Relaxed point defects in Zn3MoN4 (Pmn21)

Each is one defect in a periodic cell, named by the atoms that it adds and removes. Nearby atoms may have rearranged, and its site needn't be the most stable one. Unless it was free, the lattice is the bulk crystal's, which may come from another functional.

One interstitial Mo atom (Mo9N32Zn24, charge +5, atomic moments summing to 0.9 μB), loosely relaxed in r2SCAN+rVV10:
65
Lattice="6.4798 5.6043 -5.2821 6.4798 -5.6043 -5.2821 -6.4798 5.6043 -5.2821" pbc="T T T"
N 6.481 4.5 -13.949
Zn 4.814 3.66 -13.154
Zn 8.149 3.66 -13.155
Mo 3.258 6.555 -13.177
Zn 1.698 1.92 -11.451
N 1.536 3.863 -11.303
N 3.222 6.564 -11.343
N 6.481 0.811 -11.218
N 4.953 3.739 -11.155
N 8.011 3.738 -11.156
N 1.496 9.47 -11.148
Zn 3.259 4.656 -10.602
Zn 1.612 7.536 -10.608
Zn 4.863 1.842 -10.527
Zn 8.1 1.842 -10.527
Mo 6.482 4.548 -10.462
Mo 0.002 10.315 -10.486
Mo 0.002 2.312 -9.307
N 0.002 4.282 -8.847
N 6.481 -0.862 -8.728
N 6.481 4.561 -8.609
N 3.245 4.75 -8.601
N -1.674 7.403 -8.613
N 1.677 7.402 -8.612
N 3.172 -0.77 -8.528
N 9.791 -0.77 -8.528
N 4.728 1.829 -8.523
N 8.234 1.827 -8.523
N -1.539 1.787 -8.391
N 1.54 1.784 -8.389
Zn 4.839 -1.756 -8.092
Zn 8.123 -1.755 -8.093
Zn 6.481 1.023 -7.962
Mo 3.174 6.501 -8.008
Mo 3.225 0.951 -7.895
Zn 4.837 3.727 -7.874
Zn 8.126 3.726 -7.874
Zn 0.001 6.711 -7.875
Zn -1.719 3.869 -7.777
Zn 1.723 3.869 -7.778
Zn 0 0.477 -7.51
Zn 4.785 -3.685 -6.167
N -3.131 6.503 -6.154
N 3.133 6.503 -6.154
N 3.259 0.96 -6.061
N 4.947 -1.741 -6.019
N 6.481 0.905 -5.93
N 4.987 3.866 -5.865
N -1.557 3.786 -5.84
N 1.56 3.786 -5.84
N 6.481 -4.539 -5.584
N 0.001 0.778 -5.623
Mo 6.482 -0.862 -5.467
Zn 3.224 -0.948 -5.32
Zn -1.656 1.895 -5.272
Zn 1.657 1.895 -5.272
Zn 4.869 1.931 -5.326
Zn -3.263 4.701 -5.255
Mo 0.002 4.688 -5.289
Zn 3.266 4.701 -5.255
N 3.239 -0.855 -3.318
N -1.725 1.862 -3.181
N 1.728 1.862 -3.181
Zn 0.001 0.928 -3.099
Mo 3.31 0.897 -2.726

N in place of one Zn atom (Mo8N33Zn23, charge +1), loosely relaxed in r2SCAN+rVV10:
64
Lattice="6.4798 5.6043 -5.2821 6.4798 -5.6043 -5.2821 -6.4798 5.6043 -5.2821" pbc="T T T"
N 6.468 4.639 -14.04
Zn 4.866 3.736 -13.166
Zn 8.075 3.741 -13.209
N 3.206 0.946 -11.379
N 9.736 0.976 -11.405
N 3.224 6.555 -11.408
N 1.521 3.753 -11.269
N 6.43 0.869 -11.166
N 4.895 3.691 -11.162
N 8.028 3.777 -11.211
N 1.546 9.382 -11.174
Zn 1.585 1.876 -10.603
Zn 8.092 1.859 -10.601
Mo 6.445 4.605 -10.578
Zn 3.231 4.66 -10.618
Zn 1.617 7.462 -10.594
Zn 4.82 1.828 -10.501
N 0.013 4.647 -8.767
N 6.48 -0.958 -8.711
N 6.506 4.662 -8.694
N 9.744 -0.841 -8.578
N -1.707 1.815 -8.598
N 8.184 1.824 -8.57
N 3.25 4.823 -8.595
N 1.718 7.453 -8.579
N 3.198 -0.705 -8.452
N 1.686 1.843 -8.547
N -1.634 7.391 -8.509
N 4.664 1.817 -8.41
Zn 4.848 -1.831 -7.954
Zn 8.105 -1.81 -8
Zn 6.473 0.933 -7.959
Mo 9.72 0.933 -7.967
Mo 3.255 6.577 -7.969
Zn -0.034 0.91 -7.938
Zn -1.553 3.679 -7.919
Zn 8.105 3.722 -7.907
Zn 1.647 3.782 -7.941
Zn 4.847 3.783 -7.933
Mo -3.114 6.478 -7.93
Zn 0.085 6.517 -7.889
Mo 3.127 1.006 -7.797
N 6.5 -4.78 -5.987
N -0.181 0.637 -5.983
N 1.518 4.025 -5.993
N 4.924 -1.802 -5.927
N 6.46 0.816 -5.933
N -1.551 3.778 -5.93
N 4.955 3.763 -5.911
N 2.999 1.117 -5.714
Zn 4.879 -3.739 -5.331
Mo 6.478 -0.947 -5.33
Zn -1.593 1.87 -5.332
Zn -3.229 4.66 -5.263
Mo 0.001 4.682 -5.309
Zn 3.255 4.682 -5.317
Mo 6.485 4.669 -5.32
Zn 3.226 -1.039 -5.236
Zn 4.94 1.887 -5.228
N 1.94 1.691 -5.067
N 1.904 1.72 -3.728
N -1.695 1.874 -3.311
N 3.299 -0.848 -3.237
Zn -0.043 0.928 -2.732

N in place of one Zn atom (Mo8N33Zn23, charge +3), loosely relaxed in r2SCAN+rVV10:
64
Lattice="6.4798 5.6043 -5.2821 6.4798 -5.6043 -5.2821 -6.4798 5.6043 -5.2821" pbc="T T T"
N 6.458 4.631 -14.019
Zn 4.856 3.741 -13.152
Zn 8.072 3.74 -13.205
N 9.692 0.948 -11.358
N 3.212 6.543 -11.359
N 1.496 3.766 -11.268
N 6.528 0.659 -11.161
N 4.923 3.691 -11.156
N 8.01 3.763 -11.207
N 1.57 9.389 -11.153
Zn 1.599 1.871 -10.666
Zn 4.884 1.801 -10.58
Zn 3.234 4.634 -10.595
Mo 6.461 4.647 -10.575
Zn 1.61 7.462 -10.564
Mo 0.025 10.267 -10.575
Zn 8.084 1.866 -10.545
N 6.391 -0.951 -8.715
N 0.051 4.577 -8.695
N 6.516 4.677 -8.688
N 9.733 -0.812 -8.557
N 1.7 1.801 -8.622
N -1.726 1.836 -8.537
N 4.698 1.811 -8.512
N 8.16 1.832 -8.53
N 3.225 4.794 -8.549
N -1.646 7.374 -8.522
N 1.676 7.437 -8.543
N 3.202 -0.717 -8.447
Zn 8.097 -1.79 -7.974
Zn 4.86 3.753 -7.959
Zn 4.781 -1.858 -7.883
Zn -0.042 0.906 -7.931
Mo 3.159 1.028 -7.869
Zn 6.46 0.958 -7.922
Mo 9.703 0.954 -7.917
Zn -1.594 3.715 -7.904
Zn 1.685 3.684 -7.941
Zn 8.096 3.735 -7.884
Zn 0.053 6.461 -7.908
Mo 3.195 6.554 -7.936
N -3.254 6.564 -6.188
N -0.131 0.695 -5.962
N 6.469 -4.77 -5.918
N 4.896 -1.786 -5.876
N 6.451 0.791 -5.904
N -1.527 3.772 -5.863
N 4.982 3.769 -5.93
N 2.96 1.374 -5.838
N 1.679 3.386 -5.786
Zn 4.846 -3.723 -5.266
Mo 6.468 -0.963 -5.283
Zn -1.62 1.818 -5.28
Zn 3.399 4.757 -5.255
Zn 3.173 -1.027 -5.234
Zn 4.987 1.915 -5.24
N 2.145 2.246 -5.166
Mo 0.016 4.54 -5.234
Zn -3.244 4.701 -5.249
N 1.947 2.082 -3.854
N 3.276 -0.796 -3.258
N -1.762 1.87 -3.271
Mo 3.282 0.947 -2.747
Zn -0.263 0.814 -2.593

N in place of one Zn atom (Mo8N33Zn23, charge -1), loosely relaxed in r2SCAN+rVV10:
64
Lattice="6.4798 5.6043 -5.2821 6.4798 -5.6043 -5.2821 -6.4798 5.6043 -5.2821" pbc="T T T"
N 6.474 4.64 -14.01
Zn 4.854 3.746 -13.188
Zn 8.116 3.752 -13.229
N 3.22 0.96 -11.434
N 9.729 0.965 -11.374
N 3.244 6.567 -11.375
N 6.465 0.851 -11.216
N 1.551 3.77 -11.165
N 4.93 3.766 -11.191
N 8.025 3.771 -11.223
N 1.522 9.375 -11.213
Zn 1.663 1.834 -10.565
Zn 4.833 1.847 -10.628
Zn 8.085 1.868 -10.596
Zn 3.261 4.668 -10.563
Mo 6.482 4.653 -10.578
Zn 1.615 7.471 -10.594
N 6.462 -0.937 -8.724
N 0 4.658 -8.735
N 6.483 4.695 -8.693
N 3.229 -0.84 -8.64
N 9.717 -0.821 -8.553
N 1.693 1.836 -8.55
N 8.197 1.826 -8.564
N 4.795 1.86 -8.614
N 3.224 4.803 -8.55
N 1.681 7.438 -8.574
N -1.676 7.46 -8.577
N -1.691 1.804 -8.55
Mo 3.28 0.921 -8
Zn 6.457 0.97 -7.956
Zn 4.851 3.734 -7.954
Zn 4.837 -1.837 -7.949
Zn 0.056 0.952 -7.902
Mo 9.728 0.951 -7.938
Zn -1.589 3.706 -7.948
Zn 1.623 3.69 -7.903
Zn 8.086 3.738 -7.949
Zn 0.008 6.545 -7.931
Mo 3.202 6.556 -7.943
Zn 8.046 -1.621 -7.837
N 3.415 0.84 -6.233
N -1.531 3.765 -5.966
N 1.508 3.946 -5.953
N 6.474 -4.795 -5.871
N 4.966 -1.854 -5.924
N -0.079 0.715 -5.934
N 6.496 0.8 -5.928
N 4.936 3.776 -5.92
Zn 3.232 -0.939 -5.36
Zn -3.223 4.686 -5.372
Zn 4.859 -3.741 -5.266
Mo 6.48 -0.949 -5.294
Zn -1.56 1.885 -5.313
Zn 4.85 1.866 -5.33
Zn 3.227 4.647 -5.297
Mo 6.474 4.645 -5.288
Mo -0.002 4.677 -5.321
N 1.983 1.781 -4.114
N 3.25 -0.868 -3.31
N -1.768 1.857 -3.304
N 1.496 1.87 -2.969
Mo 3.294 0.89 -2.784
Zn -0.259 0.857 -2.549

N in place of one Zn atom (Mo8N33Zn23, charge -3), loosely relaxed in r2SCAN+rVV10:
64
Lattice="6.4798 5.6043 -5.2821 6.4798 -5.6043 -5.2821 -6.4798 5.6043 -5.2821" pbc="T T T"
N 6.473 4.63 -14.004
Zn 4.848 3.715 -13.192
Zn 8.126 3.753 -13.234
Mo 3.243 6.563 -13.205
N 3.186 0.973 -11.454
N 3.237 6.575 -11.353
N 9.717 0.961 -11.35
N 6.469 0.853 -11.189
N 4.932 3.759 -11.19
N 8.022 3.784 -11.232
N 1.505 9.37 -11.219
N 1.546 3.807 -11.119
Zn 4.79 1.83 -10.679
Zn 1.664 1.835 -10.588
Zn 8.071 1.884 -10.584
Zn 3.27 4.672 -10.566
Mo 6.475 4.68 -10.585
Zn 1.608 7.48 -10.574
N 3.231 -0.856 -8.672
N 6.476 -0.904 -8.699
N 0.009 4.652 -8.716
N 6.459 4.684 -8.7
N 8.193 1.834 -8.557
N 4.798 1.865 -8.637
N -1.62 7.45 -8.583
N 1.7 7.431 -8.559
N 9.723 -0.801 -8.536
N -1.7 1.814 -8.542
N 1.684 1.833 -8.544
N 3.226 4.796 -8.545
Zn 4.846 -1.834 -7.956
Mo 3.291 0.909 -8.032
Zn 4.849 3.73 -7.95
Zn 8.106 3.772 -7.964
Zn 8.068 -1.738 -7.853
Zn 0.04 0.949 -7.919
Zn 6.457 0.98 -7.949
Zn -1.609 3.737 -7.925
Zn 1.618 3.686 -7.895
Zn -0.004 6.54 -7.908
Mo 3.217 6.546 -7.922
N 3.481 0.796 -6.286
N -0.153 0.714 -5.968
N 4.975 -1.856 -5.934
N 6.499 0.817 -5.926
N -1.521 3.765 -5.932
N 4.916 3.768 -5.922
N 1.512 3.962 -5.948
N 6.435 -4.812 -5.84
Zn -3.235 4.732 -5.432
Zn 4.849 -3.728 -5.266
Zn 3.229 -0.937 -5.318
Mo 6.481 -0.933 -5.284
Zn -1.574 1.894 -5.281
Zn 4.835 1.86 -5.298
Zn 3.221 4.626 -5.267
Mo 6.457 4.64 -5.286
Mo 0.01 4.678 -5.293
N 2.058 1.619 -4.185
N 3.277 -0.915 -3.31
N -1.759 1.845 -3.274
Mo 3.211 0.948 -2.911
N 1.477 1.964 -2.933
Zn -0.118 0.904 -2.585

N in place of one Zn atom (Mo8N33Zn23, charge +2, atomic moments summing to 0.8 μB), loosely relaxed in r2SCAN+rVV10:
64
Lattice="6.4798 5.6043 -5.2821 6.4798 -5.6043 -5.2821 -6.4798 5.6043 -5.2821" pbc="T T T"
N 6.464 4.641 -14.027
Zn 4.864 3.739 -13.163
Zn 8.077 3.741 -13.208
N 3.219 0.973 -11.463
N 9.701 0.944 -11.358
N 3.212 6.542 -11.356
N 1.494 3.77 -11.265
N 6.537 0.659 -11.157
N 4.919 3.68 -11.16
N 8.009 3.758 -11.208
N 1.567 9.392 -11.161
Zn 1.595 1.876 -10.651
Zn 4.881 1.789 -10.56
Zn 3.233 4.632 -10.591
Mo 6.455 4.636 -10.579
Zn 1.607 7.466 -10.564
Zn 8.089 1.862 -10.544
N 6.411 -0.964 -8.707
N 0.051 4.582 -8.693
N 6.506 4.671 -8.694
N 9.741 -0.803 -8.55
N 1.696 1.811 -8.611
N -1.722 1.845 -8.541
N 4.703 1.806 -8.507
N 8.161 1.828 -8.529
N 3.224 4.789 -8.546
N -1.625 7.381 -8.526
N 1.694 7.436 -8.542
N 3.205 -0.722 -8.446
Zn 8.116 -1.83 -7.978
Zn 4.864 3.745 -7.955
Zn 4.785 -1.857 -7.886
Zn -0.041 0.91 -7.931
Zn 6.456 0.954 -7.921
Mo 9.708 0.954 -7.918
Zn -1.609 3.732 -7.905
Zn 1.674 3.689 -7.902
Zn 8.102 3.74 -7.898
Zn 0.06 6.47 -7.903
Mo 3.214 6.548 -7.932
Mo 3.146 1.027 -7.849
N -0.146 0.684 -5.965
N 6.474 -4.764 -5.948
N 4.892 -1.778 -5.874
N 6.447 0.799 -5.895
N 2.963 1.345 -5.857
N -1.532 3.775 -5.862
N 4.98 3.78 -5.926
N 1.682 3.414 -5.753
Zn 4.85 -3.724 -5.276
Zn 3.163 -0.969 -5.251
Mo 6.467 -0.958 -5.28
Zn -1.618 1.83 -5.287
Zn 4.936 1.909 -5.254
Zn 3.339 4.717 -5.269
Mo 6.501 4.676 -5.304
N 2.086 2.191 -5.163
Mo 0.031 4.532 -5.235
Zn -3.243 4.713 -5.25
N 1.93 2.025 -3.802
N 3.269 -0.788 -3.268
N -1.746 1.864 -3.272
Zn -0.165 0.865 -2.657
Mo 3.286 0.967 -2.746

N in place of one Zn atom (Mo8N33Zn23, charge -2, atomic moments summing to 0.7 μB), loosely relaxed in r2SCAN+rVV10:
64
Lattice="6.4798 5.6043 -5.2821 6.4798 -5.6043 -5.2821 -6.4798 5.6043 -5.2821" pbc="T T T"
N 6.475 4.635 -14.009
Zn 4.85 3.743 -13.188
Zn 8.123 3.757 -13.225
N 3.192 0.969 -11.431
N 9.719 0.962 -11.365
N 3.236 6.573 -11.366
N 6.462 0.853 -11.207
N 4.924 3.752 -11.19
N 8.02 3.78 -11.223
N 1.512 9.376 -11.216
N 1.543 3.794 -11.14
Zn 1.652 1.842 -10.568
Zn 4.813 1.835 -10.641
Zn 8.073 1.875 -10.591
Zn 3.263 4.67 -10.569
Mo 6.466 4.67 -10.583
Zn 1.611 7.479 -10.581
N 6.474 -0.923 -8.711
N 3.23 -0.848 -8.656
N -0.001 4.659 -8.727
N 6.463 4.689 -8.698
N -1.705 1.811 -8.553
N 8.191 1.831 -8.562
N 4.796 1.863 -8.62
N 3.225 4.802 -8.551
N 1.697 7.439 -8.565
N -1.653 7.458 -8.569
N 9.717 -0.811 -8.547
N 1.683 1.839 -8.541
Zn 4.842 -1.835 -7.953
Mo 3.282 0.916 -8.015
Zn 6.458 0.969 -7.951
Zn 8.086 3.755 -7.957
Zn 8.063 -1.72 -7.855
Zn 0.038 0.953 -7.917
Mo 9.719 0.952 -7.932
Zn -1.601 3.718 -7.941
Zn 1.62 3.695 -7.9
Zn 4.846 3.735 -7.947
Zn 0.014 6.544 -7.922
Mo 3.22 6.554 -7.935
N 3.469 0.807 -6.267
N -0.146 0.706 -5.965
N -1.528 3.767 -5.953
N 1.506 3.958 -5.952
N 6.452 -4.803 -5.86
N 4.966 -1.852 -5.928
N 6.498 0.813 -5.924
N 4.923 3.77 -5.916
Zn -3.231 4.705 -5.396
Zn 4.852 -3.735 -5.275
Zn 3.227 -0.936 -5.333
Mo 6.479 -0.938 -5.291
Zn -1.575 1.891 -5.295
Zn 4.843 1.861 -5.315
Zn 3.22 4.636 -5.283
Mo 6.465 4.647 -5.288
Mo 0.005 4.678 -5.306
N 2.04 1.649 -4.183
N 3.255 -0.881 -3.294
N -1.747 1.848 -3.285
N 1.534 1.926 -2.957
Mo 3.276 0.919 -2.814
Zn -0.137 0.902 -2.583

N in place of one Mo atom (Mo7N33Zn24, charge +1, atomic moments summing to 1.5 μB), loosely relaxed in r2SCAN+rVV10:
64
Lattice="6.4798 5.6043 -5.2821 6.4798 -5.6043 -5.2821 -6.4798 5.6043 -5.2821" pbc="T T T"
N 6.476 4.637 -13.995
Zn 4.839 3.741 -13.2
Zn 8.113 3.748 -13.197
N 3.235 0.9 -11.361
N 6.482 0.801 -11.268
N 9.773 1.043 -11.326
N 1.916 3.552 -11.31
N 3.217 6.563 -11.346
N 4.997 3.752 -11.181
N 8.048 3.775 -11.17
N 1.494 9.279 -11.155
Zn 1.564 1.811 -10.579
Zn 4.872 1.835 -10.578
Zn 3.299 4.697 -10.574
Mo 6.5 4.657 -10.558
Zn 8.077 1.854 -10.548
Zn 1.523 7.309 -10.528
N -0.162 4.743 -9.105
N 6.519 -0.987 -8.779
N 6.468 4.648 -8.703
N 9.721 -0.794 -8.576
N 1.668 1.838 -8.561
N 3.264 -0.806 -8.537
N -1.732 1.827 -8.538
N 4.777 1.803 -8.537
N 8.115 1.788 -8.505
N 3.24 4.842 -8.543
N -1.73 7.433 -8.547
N 1.717 7.442 -8.519
Zn 1.592 3.787 -8.108
Zn 8.11 -1.864 -7.975
Zn -1.62 3.75 -8.019
Zn -0.003 6.536 -8.022
Zn 6.435 0.812 -7.854
Zn -0.032 0.928 -7.917
Mo 3.221 0.954 -7.943
Mo 9.692 0.954 -7.923
Zn 4.837 3.73 -7.938
Zn 8.073 3.708 -7.902
Mo 3.264 6.604 -7.901
Zn 4.932 -1.771 -7.834
N 3.218 0.962 -6.083
N -1.53 3.781 -5.985
N 1.525 3.805 -6.036
N 6.454 -4.823 -5.902
N -0.026 0.81 -5.895
N 4.929 3.741 -5.906
N 5.169 -1.58 -5.768
N 6.371 0.47 -5.777
Mo 0.002 4.657 -5.359
Zn 3.217 -0.898 -5.279
Zn -1.634 1.893 -5.269
Zn 1.58 1.906 -5.333
Zn 4.807 1.863 -5.27
Zn -3.259 4.595 -5.295
Mo 6.463 4.62 -5.281
Zn 3.229 4.712 -5.339
Zn 4.957 -3.605 -5.249
N 6 -0.679 -5.135
N 3.205 -0.823 -3.265
N 1.693 1.82 -3.286
N -1.697 1.914 -3.229
Zn -0.012 0.94 -2.657
Mo 3.23 0.926 -2.649

N in place of one Mo atom (Mo7N33Zn24, charge +3), loosely relaxed in r2SCAN+rVV10:
64
Lattice="6.4798 5.6043 -5.2821 6.4798 -5.6043 -5.2821 -6.4798 5.6043 -5.2821" pbc="T T T"
N 6.475 4.637 -13.996
Zn 8.115 3.75 -13.203
Zn 4.838 3.752 -13.219
N 6.487 0.8 -11.26
N 3.239 0.918 -11.339
N 9.769 1.039 -11.335
N 1.942 3.523 -11.331
N 3.212 6.522 -11.341
N 4.998 3.742 -11.193
N 8.046 3.779 -11.162
N 1.51 9.277 -11.152
Zn 1.573 1.821 -10.57
Zn 4.887 1.832 -10.568
Zn 3.285 4.639 -10.586
Mo 6.501 4.66 -10.559
Zn 8.08 1.854 -10.548
Zn 1.544 7.324 -10.53
N -0.163 4.732 -9.115
N 6.536 -0.996 -8.774
N 6.474 4.658 -8.703
N 9.715 -0.785 -8.585
N 3.246 4.837 -8.551
N 3.263 -0.808 -8.523
N -1.726 1.841 -8.534
N 1.676 1.826 -8.547
N 4.791 1.805 -8.527
N 8.127 1.805 -8.502
N -1.732 7.435 -8.547
N 1.694 7.438 -8.516
Zn 1.599 3.776 -8.124
Zn -1.645 3.751 -8
Zn -0.021 6.545 -8.005
Zn 8.092 -1.858 -7.928
Zn 6.456 0.82 -7.885
Zn -0.029 0.925 -7.924
Mo 3.232 0.957 -7.934
Mo 9.697 0.951 -7.926
Zn 4.842 3.734 -7.939
Zn 8.078 3.717 -7.902
Mo 3.256 6.603 -7.918
Zn 4.927 -1.771 -7.847
N 3.225 0.963 -6.072
N -1.55 3.78 -5.971
N 1.516 3.807 -6.043
N 6.462 -4.822 -5.9
N -0.04 0.812 -5.895
N 4.935 3.748 -5.907
N 5.154 -1.573 -5.758
N 6.382 0.447 -5.771
Mo -0.001 4.65 -5.361
Zn 3.226 4.711 -5.357
Zn 4.965 -3.627 -5.251
Zn 3.215 -0.89 -5.277
Zn -1.646 1.886 -5.273
Zn 1.572 1.905 -5.35
Zn 4.806 1.875 -5.274
Zn -3.267 4.604 -5.281
Mo 6.469 4.62 -5.281
N 5.997 -0.69 -5.138
N 3.217 -0.79 -3.258
N 1.673 1.819 -3.306
N -1.703 1.913 -3.227
Zn -0.018 0.942 -2.652
Mo 3.209 0.967 -2.653

N in place of one Mo atom (Mo7N33Zn24, charge +2, atomic moments summing to 0.7 μB), loosely relaxed in r2SCAN+rVV10:
64
Lattice="6.4798 5.6043 -5.2821 6.4798 -5.6043 -5.2821 -6.4798 5.6043 -5.2821" pbc="T T T"
N 6.475 4.636 -14.002
Zn 4.846 3.742 -13.199
Zn 8.11 3.747 -13.199
N 3.232 0.916 -11.364
N 3.214 6.566 -11.354
N 9.764 1.038 -11.338
N 1.895 3.558 -11.305
N 6.478 0.801 -11.249
N 4.99 3.755 -11.181
N 8.045 3.777 -11.174
N 1.5 9.279 -11.161
Zn 1.549 1.801 -10.578
Zn 4.866 1.844 -10.566
Zn 8.077 1.858 -10.553
Zn 3.302 4.708 -10.577
Mo 6.496 4.654 -10.562
Zn 1.556 7.342 -10.524
N -0.151 4.731 -9.14
N 6.521 -0.985 -8.765
N 6.473 4.648 -8.706
N 9.726 -0.793 -8.575
N 1.67 1.836 -8.567
N 3.236 4.836 -8.553
N 3.265 -0.808 -8.526
N -1.727 1.838 -8.544
N 4.785 1.801 -8.524
N 8.125 1.792 -8.508
N -1.722 7.422 -8.545
N 1.701 7.434 -8.521
Zn 1.617 3.766 -8.078
Zn 8.124 -1.866 -8.006
Zn -1.642 3.741 -7.986
Zn -0.012 6.556 -7.983
Zn 4.932 -1.782 -7.858
Zn 6.453 0.824 -7.885
Zn -0.031 0.919 -7.918
Mo 3.223 0.954 -7.94
Mo 9.697 0.957 -7.926
Zn 4.845 3.734 -7.943
Zn 8.076 3.711 -7.906
Mo 3.26 6.601 -7.912
N 3.216 0.96 -6.081
N -1.534 3.787 -5.971
N 1.523 3.806 -6.03
N 6.452 -4.828 -5.913
N -0.033 0.811 -5.897
N 4.931 3.739 -5.91
N 5.175 -1.568 -5.756
N 6.377 0.442 -5.755
Zn 4.95 -3.645 -5.252
Zn 3.203 -0.893 -5.272
Zn -1.637 1.896 -5.272
Zn 1.576 1.9 -5.341
Zn 4.783 1.872 -5.261
Zn -3.264 4.615 -5.289
Mo 6.465 4.614 -5.286
Mo 0 4.656 -5.348
Zn 3.23 4.711 -5.341
N 5.998 -0.688 -5.138
N 3.221 -0.82 -3.263
N 1.695 1.827 -3.288
N -1.699 1.906 -3.231
Zn -0.009 0.936 -2.664
Mo 3.225 0.94 -2.646

Zn in place of one N atom (Mo8N31Zn25, charge +1), loosely relaxed in r2SCAN+rVV10:
64
Lattice="6.4798 5.6043 -5.2821 6.4798 -5.6043 -5.2821 -6.4798 5.6043 -5.2821" pbc="T T T"
N 6.485 4.656 -14.002
Zn 8.104 3.726 -13.226
Zn 4.848 3.794 -13.187
N 3.241 6.553 -11.355
N 9.721 0.956 -11.349
N 6.477 0.81 -11.199
N 1.534 3.804 -11.177
N 4.951 3.804 -11.178
N 8.017 3.763 -11.203
N 1.523 9.366 -11.181
Zn 1.604 1.88 -10.701
Zn 4.877 1.881 -10.7
Zn 8.08 1.833 -10.565
Zn 3.243 4.675 -10.553
Mo 6.491 4.666 -10.571
Zn 1.632 7.456 -10.563
Mo 0.004 10.271 -10.566
N 6.476 -0.947 -8.721
N -0.003 4.653 -8.733
N 6.484 4.652 -8.733
N 3.24 -0.891 -8.579
N 9.721 -0.794 -8.559
Mo 3.24 0.946 -8.641
N -1.709 1.827 -8.555
N 8.19 1.826 -8.554
N 1.642 1.874 -8.577
N 4.837 1.874 -8.579
N 1.711 7.418 -8.552
N 3.241 4.795 -8.542
N -1.641 7.483 -8.465
Zn 4.857 -1.877 -7.944
Zn 8.113 -1.808 -7.903
Zn -0.002 0.946 -7.941
Zn 6.481 0.947 -7.941
Mo 9.721 0.954 -7.929
Zn -1.591 3.72 -7.903
Zn 1.635 3.749 -7.924
Zn 4.846 3.749 -7.923
Zn 8.072 3.72 -7.903
Zn 0.03 6.529 -7.92
Mo 3.241 6.549 -7.923
Zn 3.228 0.891 -6.186
N -3.238 6.561 -6.239
N 6.485 -4.798 -5.914
N 4.947 -1.844 -5.921
N 0.024 0.823 -5.921
N 6.461 0.822 -5.921
N -1.519 3.762 -5.899
N 1.534 3.785 -5.908
N 4.948 3.782 -5.908
Zn -3.239 4.649 -5.424
Zn 4.883 -3.773 -5.283
Mo 6.473 -0.939 -5.289
Zn -1.631 1.853 -5.282
Mo -0.002 4.67 -5.285
Zn 3.242 4.666 -5.292
Zn 3.243 -1.314 -5.1
Zn 1.388 1.992 -5.1
Zn 5.08 1.98 -5.112
N -1.709 1.815 -3.27
N 3.241 -0.888 -3.203
N 1.64 1.88 -3.175
Mo 3.24 0.95 -2.811
Zn -0.031 0.922 -2.635

Zn in place of one N atom (Mo8N31Zn25, charge +5), loosely relaxed in r2SCAN+rVV10:
64
Lattice="6.4798 5.6043 -5.2821 6.4798 -5.6043 -5.2821 -6.4798 5.6043 -5.2821" pbc="T T T"
N 6.438 4.643 -14.012
Zn 4.838 3.734 -13.166
Zn 8.061 3.716 -13.228
Mo 3.199 6.626 -13.113
N 3.26 0.904 -11.364
N 9.666 1.058 -11.286
N 3.204 6.59 -11.26
N 6.49 0.74 -11.158
N 7.965 3.809 -11.218
N 1.511 9.393 -11.178
N 1.489 3.774 -11.112
N 4.909 3.768 -11.15
Zn 1.584 1.783 -10.711
Zn 4.857 1.854 -10.614
Zn 3.233 4.679 -10.608
Mo 6.444 4.684 -10.602
Zn 8.042 1.939 -10.489
Zn 1.576 7.489 -10.525
N 6.436 -0.949 -8.796
N 6.538 4.715 -8.753
N 1.666 1.728 -8.651
Zn 1.508 3.659 -8.661
N -0.113 4.704 -8.742
N 4.747 1.793 -8.604
N 3.225 -0.867 -8.55
N -1.756 1.868 -8.502
N 8.157 1.872 -8.491
N -1.72 7.446 -8.51
N 1.687 7.391 -8.502
N 9.679 -0.771 -8.417
N 3.188 4.646 -8.331
Zn 5.031 3.71 -8.102
Mo 3.215 0.9 -8.044
Zn 4.821 -1.904 -7.949
Zn 8.09 -1.835 -7.878
Zn -0.06 0.93 -7.948
Zn 6.463 0.96 -7.945
Zn -1.683 3.779 -7.92
Zn 8.114 3.79 -7.906
Zn -0.031 6.545 -7.917
Mo 3.182 6.523 -7.855
Zn 3.047 3.287 -6.662
N 3.169 1.246 -6.151
N 4.881 -1.766 -5.954
N 6.392 -4.807 -5.884
N 6.454 0.847 -5.942
N -0.061 0.862 -5.929
N -1.48 3.82 -5.884
N 4.864 3.769 -5.922
Zn 3.184 -0.971 -5.294
Mo 6.397 -0.891 -5.334
Zn -3.26 4.644 -5.292
Mo 0.05 4.623 -5.311
Mo 6.466 4.652 -5.286
Zn 4.88 -3.626 -5.232
Zn 4.912 1.836 -5.204
Zn -1.656 1.881 -5.228
Zn 1.535 1.567 -5.102
Zn 3.602 5.063 -4.99
N 3.216 -0.757 -3.308
N -1.792 1.782 -3.22
N 1.637 1.886 -3.2
Zn -0.063 0.947 -2.607
Mo 3.223 0.966 -2.642
